Relaxed surfaces of NbVMn4 (F-43m)

Miller indices refer to the conventional cell with roughly a = 6.7 Å. A slab's termination, or an adsorbate's site, needn't be the most stable one. Unless it was free, the lattice is the bulk crystal's, which may come from another functional.

A (110) slab (24 Mn, 6 Nb and 6 V atoms, net moment 1 μB), relaxed in r2SCAN with the first 12 atoms held:
36
Lattice="4.8943 0 0 0 6.9111 0 0 0 28.2525" pbc="T T F"
Mn 1.21 0.823 12.284
Mn 3.684 0.823 12.284
Nb 2.447 3.456 12.284
V 0 5.183 12.284
Mn 0 2.632 13.495
Mn 2.447 6.088 13.521
Nb 0 0 14.731
V 2.447 1.728 14.731
Mn 1.237 4.279 14.731
Mn 3.658 4.279 14.731
Mn 2.447 6.088 15.942
Mn 0 2.632 15.968
Mn 1.234 0.854 7.27
Mn 3.661 0.854 7.27
Nb 2.447 3.406 7.656
V 0 5.146 7.712
Mn 2.447 6.027 8.471
Mn 0 2.573 8.558
V 2.447 1.758 9.855
Mn 1.24 4.285 9.888
Mn 3.654 4.285 9.888
Nb 0 6.909 9.864
Mn 2.447 6.121 11.018
Mn 0 2.619 11.062
Mn 1.209 0.822 17.123
Mn 3.685 0.822 17.123
V 0 5.191 17.129
Nb 2.447 3.442 17.163
Mn 0 2.588 18.46
Mn 2.447 6 18.48
V 2.447 1.653 19.312
Nb 0 6.871 19.401
Mn 1.224 4.242 19.765
Mn 3.67 4.242 19.765
Mn 0 2.102 21.092
Mn 2.447 6.514 21.052

A (110) slab (24 Mn, 6 Nb and 6 V atoms), relaxed in r2SCAN:
36
Lattice="4.8943 0 0 0 6.9111 0 0 0 29.4893" pbc="T T F"
Mn 0 2.303 7.155
Mn 1.223 4.318 8.482
Mn 3.671 4.318 8.482
V 2.447 1.636 8.842
Nb 0 6.881 8.874
Mn 0 2.622 9.771
Mn 2.447 6.028 9.816
Mn 1.21 0.863 11.132
Mn 3.684 0.863 11.132
Nb 2.447 3.482 11.097
V 0 5.244 11.098
Mn 0 2.695 12.269
Mn 2.447 6.115 12.312
Nb 0 0.037 13.543
V 2.447 1.766 13.513
Mn 1.237 4.315 13.525
Mn 3.657 4.315 13.525
Mn 2.447 6.127 14.734
Mn 0 2.671 14.755
Nb 2.447 3.493 15.946
Mn 1.21 0.86 15.964
Mn 3.684 0.86 15.964
V 0 5.222 15.975
Mn 0 2.66 17.177
Mn 2.447 6.151 17.22
Nb 0 0.027 18.392
V 2.447 1.789 18.39
Mn 1.237 4.319 18.356
Mn 3.657 4.319 18.356
Mn 0 2.572 19.673
Mn 2.447 6.077 19.718
Nb 2.447 3.425 20.614
V 0 5.091 20.646
Mn 1.224 0.862 21.007
Mn 3.671 0.862 21.007
Mn 2.447 5.754 22.336

A (111) slab (24 Mn, 6 Nb and 6 V atoms), relaxed in r2SCAN with the first 12 atoms held:
36
Lattice="4.8943 0 0 0 8.4686 0 0 0 25.2882" pbc="T T F"
Mn 2.447 0.011 11.442
Mn 1.21 2.069 11.384
Mn 3.684 2.069 11.384
Mn 0 4.245 11.442
Mn 1.237 6.303 11.384
Mn 3.658 6.303 11.384
Nb 2.447 4.217 12.906
Nb 0 8.451 12.906
Mn 0 2.846 13.418
Mn 2.447 7.08 13.418
V 2.447 1.393 13.904
V 0 5.627 13.904
Mn 2.447 2.846 7.332
Mn 0 7.08 7.332
Mn 1.227 0.653 7.365
Mn 3.667 0.653 7.365
Mn 1.22 4.887 7.365
Mn 3.674 4.887 7.365
Nb 0 2.806 8.937
Nb 2.447 7.04 8.937
Mn 2.447 1.443 9.401
Mn 0 5.677 9.401
V 2.447 4.213 9.922
V 0 8.448 9.922
Mn 0 1.376 15.42
Mn 1.243 3.482 15.385
Mn 3.651 3.482 15.385
Mn 2.447 5.61 15.42
Mn 1.204 7.717 15.385
Mn 3.69 7.717 15.385
Nb 2.447 1.404 16.725
Nb 0 5.638 16.725
V 0 2.935 17.602
Mn 2.447 4.18 17.628
V 2.447 7.169 17.602
Mn 0 8.414 17.628

A (100) slab (16 Mn, 4 Nb and 4 V atoms, net moment 2.4 μB), relaxed in r2SCAN with the first 9 atoms held:
24
Lattice="4.8943 0 0 0 4.8943 0 0 0 27.6975" pbc="T T F"
Mn 1.237 0 11.75
Mn 3.658 0 11.75
Nb 2.447 2.447 12.573
Mn 0 1.237 13.396
Mn 0 3.658 13.396
V 2.447 0 14.301
Mn 1.21 2.447 15.206
Mn 3.684 2.447 15.206
Nb 0 0 16.029
V 2.447 0 7.52
Mn 1.207 2.447 8.144
Mn 3.687 2.447 8.144
Nb 0 0 9.187
Mn 2.447 1.219 9.945
Mn 2.447 3.675 9.945
V 0 2.447 10.834
Mn 2.447 1.209 16.848
Mn 2.447 3.686 16.848
V 0 2.447 17.77
Mn 1.235 0 18.68
Mn 3.659 0 18.68
Nb 2.447 2.447 19.28
Mn 0 1.262 20.378
Mn 0 3.632 20.378

A (311) slab (40 Mn, 10 Nb and 10 V atoms), relaxed in r2SCAN with the first 22 atoms held:
60
Lattice="8.4686 0 0 -2.8114 9.3684 0 0 0 24.4128" pbc="T T F"
Mn 4.206 1.309 10.763
Mn 2.801 5.993 10.763
V 8.464 0.003 11.563
V 7.059 4.687 11.563
Mn 2.148 1.906 11.848
Mn 6.383 1.892 11.825
Mn 1.371 4.272 11.817
Mn 0.743 6.59 11.848
Mn 4.977 6.576 11.825
Mn -0.034 8.956 11.817
Nb 4.234 3.835 12.085
Nb 2.829 8.52 12.085
Mn -0.028 2.587 12.85
Mn -1.433 7.272 12.85
V 4.23 1.281 13.65
V 2.824 5.965 13.65
Mn 7.011 0.866 13.904
Mn 2.148 3.17 13.912
Mn 6.383 3.184 13.934
Mn 5.606 5.55 13.904
Mn 0.743 7.855 13.912
Mn 4.977 7.868 13.934
Mn 4.475 3.851 7.411
Mn 0.782 4.054 7.447
Mn 3.069 8.535 7.411
Mn -0.624 8.738 7.447
Mn 1.717 1.944 7.564
Mn 0.312 6.629 7.564
V 6.929 2.26 7.675
V 5.523 6.944 7.675
Nb 4.187 1.189 8.19
Nb 2.781 5.873 8.19
Mn 8.409 0.023 8.46
Mn 7.004 4.707 8.46
V 2.803 3.43 9.596
V 1.397 8.115 9.596
Mn 2.053 0.6 9.713
Mn 6.362 0.596 9.684
Mn 5.609 3.005 9.705
Mn 0.647 5.285 9.713
Mn 4.956 5.28 9.684
Mn 4.203 7.689 9.705
Nb -0.014 2.544 10.005
Nb -1.42 7.229 10.005
Nb 1.393 0.403 14.093
Nb -0.013 5.088 14.093
Mn 4.228 3.781 14.976
Mn 2.822 8.465 14.976
V -0.068 2.481 15.49
V -1.474 7.165 15.49
Mn 3.651 0.296 15.801
Mn 2.245 4.981 15.801
Nb 5.734 1.859 16.081
Mn 6.433 4.599 16.114
Nb 4.329 6.544 16.081
Mn 5.028 9.284 16.114
Mn 2.536 2.502 16.608
Mn 1.13 7.186 16.608
Mn 0.197 4.46 17.215
Mn -1.209 9.145 17.215

A (331) slab (56 Mn, 14 Nb and 14 V atoms), relaxed in r2SCAN with the first 32 atoms held:
84
Lattice="4.8943 0 0 0 21.303 0 0 0 25.7183" pbc="T T F"
Mn 1.237 3.04 11.152
Mn 3.658 3.04 11.152
Mn 0 8.448 11.158
Mn 1.21 13.691 11.152
Mn 3.684 13.691 11.152
Mn 2.447 19.099 11.158
Nb 0 5.602 11.756
Nb 2.447 16.253 11.756
Mn 0 1.153 11.977
Mn 2.447 11.805 11.977
V 2.447 7.283 12.153
V 0 17.935 12.153
Mn 2.447 4.523 12.745
Mn 1.237 9.766 12.739
Mn 3.658 9.766 12.739
Mn 0 15.174 12.745
Mn 1.21 20.417 12.739
Mn 3.684 20.417 12.739
Nb 2.447 1.676 13.344
Nb 0 12.328 13.344
Mn 0 7.88 13.565
Mn 2.447 18.531 13.565
V 0 3.358 13.741
V 2.447 14.009 13.741
Mn 0 0.597 14.333
Mn 1.21 5.841 14.327
Mn 3.684 5.841 14.327
Mn 2.447 11.249 14.333
Mn 1.237 16.492 14.327
Mn 3.658 16.492 14.327
Nb 2.447 8.403 14.932
Nb 0 19.054 14.932
Mn 2.447 5.409 7.74
Mn 0 16.061 7.74
V 2.447 8.292 7.767
V 0 18.944 7.767
Mn 1.233 0.345 7.853
Mn 3.661 0.345 7.853
Mn 1.214 10.997 7.853
Mn 3.681 10.997 7.853
Mn 0 9.051 8.68
Mn 2.447 19.703 8.68
Nb 2.447 2.726 8.768
Nb 0 13.377 8.768
V 0 4.363 9.162
V 2.447 15.015 9.162
Mn 0 1.671 9.522
Mn 1.226 6.958 9.516
Mn 3.669 6.958 9.516
Mn 2.447 12.323 9.522
Mn 1.221 17.609 9.516
Mn 3.673 17.609 9.516
Nb 2.447 9.555 10.185
Nb 0 20.206 10.185
Mn 2.447 5.054 10.332
Mn 0 15.706 10.332
V 2.447 0.57 10.607
V 0 11.221 10.607
Mn 2.447 3.9 15.166
Mn 0 14.551 15.166
V 0 10.079 15.32
V 2.447 20.731 15.32
Mn 1.249 1.903 15.921
Mn 3.646 1.903 15.921
Mn 1.199 12.555 15.921
Mn 3.696 12.555 15.921
Mn 0 7.236 16.015
Mn 2.447 17.887 16.015
Nb 0 4.432 16.314
Nb 2.447 15.084 16.314
V 2.447 6.118 16.695
V 0 16.769 16.695
Mn 0 0.004 16.842
Mn 2.447 10.655 16.842
Mn 1.218 8.602 17.621
Mn 3.677 8.602 17.621
Mn 1.23 19.253 17.621
Mn 3.665 19.253 17.621
Nb 2.447 0.317 17.822
Mn 2.447 3.497 17.752
Nb 0 10.968 17.822
Mn 0 14.148 17.752
Mn 0 6.215 18.451
Mn 2.447 16.867 18.451

A (211) slab (32 Mn, 8 Nb and 8 V atoms, net moment 2 μB), relaxed in r2SCAN with the first 18 atoms held:
48
Lattice="4.8943 0 0 0 11.9825 0 0 0 25.4399" pbc="T T F"
Mn 0 4.494 10.993
V 0 8.975 10.952
Mn 2.447 10.507 10.978
Nb 0 11.97 10.952
Mn 1.237 6.454 11.624
Mn 3.658 6.454 11.624
V 2.447 0.984 12.363
Mn 0 2.516 12.389
Nb 2.447 3.98 12.363
Mn 2.447 8.486 12.404
Mn 1.21 10.446 13.036
Mn 3.684 10.446 13.036
Mn 0 0.496 13.816
V 0 4.976 13.775
Mn 2.447 6.509 13.8
Nb 0 7.972 13.775
Mn 1.237 2.456 14.447
Mn 3.658 2.456 14.447
Mn 1.251 5.931 7.41
Mn 3.643 5.931 7.41
Mn 2.447 2.62 7.792
Mn 0 8.396 7.866
V 0 0.886 8.298
Nb 0 3.878 8.457
Mn 1.204 10.379 8.801
Mn 3.69 10.379 8.801
Mn 2.447 0.524 9.512
Mn 0 6.535 9.527
Nb 2.447 7.88 9.542
V 2.447 4.917 9.614
Mn 1.233 2.448 10.225
Mn 3.662 2.448 10.225
Nb 2.447 0.001 15.116
Mn 2.447 4.472 15.184
V 2.447 8.997 15.17
Mn 0 10.473 15.213
Mn 1.198 6.493 15.858
Mn 3.696 6.493 15.858
Nb 0 4.057 16.433
V 0 1.043 16.626
Mn 2.447 2.462 16.685
Mn 0 8.507 16.73
Mn 1.254 10.56 17.317
Mn 3.64 10.56 17.317
Nb 2.447 7.962 17.69
V 2.447 5.19 17.77
Mn 0 6.332 18.208
Mn 2.447 0.602 18.412

A (210) slab (64 Mn, 16 Nb and 16 V atoms, net moment 0.4 μB), relaxed in r2SCAN with the first 32 atoms held:
96
Lattice="8.4686 0 0 2.8114 12.6345 0 0 0 27.1746" pbc="T T F"
Nb 2.811 1.259 11.635
Nb 8.451 7.576 11.635
Mn 5.674 1.583 12.032
Mn 8.479 4.755 12.048
Mn 2.846 7.9 12.032
Mn 5.651 11.072 12.048
V 8.456 1.89 12.409
V 5.627 8.207 12.409
Mn 2.069 3.76 12.786
Mn 6.303 3.78 12.769
Mn 3.475 10.098 12.769
Mn 7.709 10.077 12.786
Nb 4.217 5.68 13.182
Nb 9.857 11.997 13.182
Mn 4.245 2.859 13.596
Mn 7.08 6.004 13.579
Mn 9.885 9.176 13.596
Mn 4.252 12.321 13.579
V 9.861 6.311 13.956
V 7.033 12.629 13.956
Mn 2.069 1.885 14.316
Mn 6.303 1.864 14.333
Mn 3.475 8.181 14.333
Mn 7.709 8.202 14.316
Nb 8.451 3.784 14.729
Nb 5.623 10.101 14.729
Mn 8.479 0.963 15.143
Mn 2.846 4.108 15.126
Mn 5.651 7.28 15.143
Mn 8.486 10.425 15.126
V 5.627 4.416 15.503
V 2.799 10.733 15.503
Mn 3.927 0.192 7.338
Mn 9.567 6.509 7.338
Mn 4.83 2.993 7.6
Mn 10.47 9.31 7.6
Mn 8.764 3.68 8.01
Mn 5.936 9.997 8.01
V 6.747 1.123 8.097
V 3.919 7.441 8.097
Mn 5.743 5.25 8.68
Mn 2.914 11.567 8.68
Mn 2.84 2.215 8.835
Nb 2.892 4.969 8.758
Mn 8.48 8.532 8.835
Nb 8.532 11.286 8.758
V 8.453 5.728 9.538
V 5.624 12.045 9.538
Mn 0.625 1.29 9.565
Mn 4.898 1.286 9.627
Mn 2.07 7.603 9.627
Mn 6.265 7.607 9.565
Nb 6.998 3.084 10.183
Nb 4.17 9.401 10.183
Mn 1.396 3.473 10.424
Mn 7.036 9.79 10.424
Mn 7.084 0.266 10.469
Mn 4.256 6.583 10.469
V 4.197 3.797 10.87
V 9.837 10.114 10.87
Mn 6.326 5.665 11.19
Mn 3.498 11.983 11.19
Mn 2.061 5.717 11.27
Mn 7.701 12.034 11.27
Mn 3.497 6.286 15.858
Mn 7.719 6.266 15.863
Mn 4.89 12.583 15.863
Mn 9.137 12.603 15.858
Nb 4.218 1.87 16.24
Nb 9.858 8.188 16.24
Mn 1.396 5.383 16.643
Mn 7.036 11.7 16.643
Mn 7.03 2.212 16.702
Mn 4.202 8.53 16.702
V 1.419 2.53 17.005
V 7.059 8.847 17.005
Mn 7.741 4.368 17.431
Mn 4.912 10.685 17.431
Mn 3.482 4.367 17.51
Mn 9.122 10.684 17.51
Nb 0.044 0.032 17.703
Nb 5.684 6.349 17.703
Mn 2.816 0.374 18.202
Mn 8.456 6.692 18.202
V 5.729 0.604 18.319
V 2.9 6.921 18.319
Mn 5.654 3.581 18.403
Mn 2.825 9.899 18.403
Mn 3.478 2.415 19.148
Mn 7.762 2.41 19.113
Nb 1.274 4.251 19.06
Mn 4.933 8.727 19.113
Mn 9.118 8.732 19.148
Nb 6.914 10.568 19.06
Mn 1.342 1.329 20.119
Mn 6.982 7.646 20.119
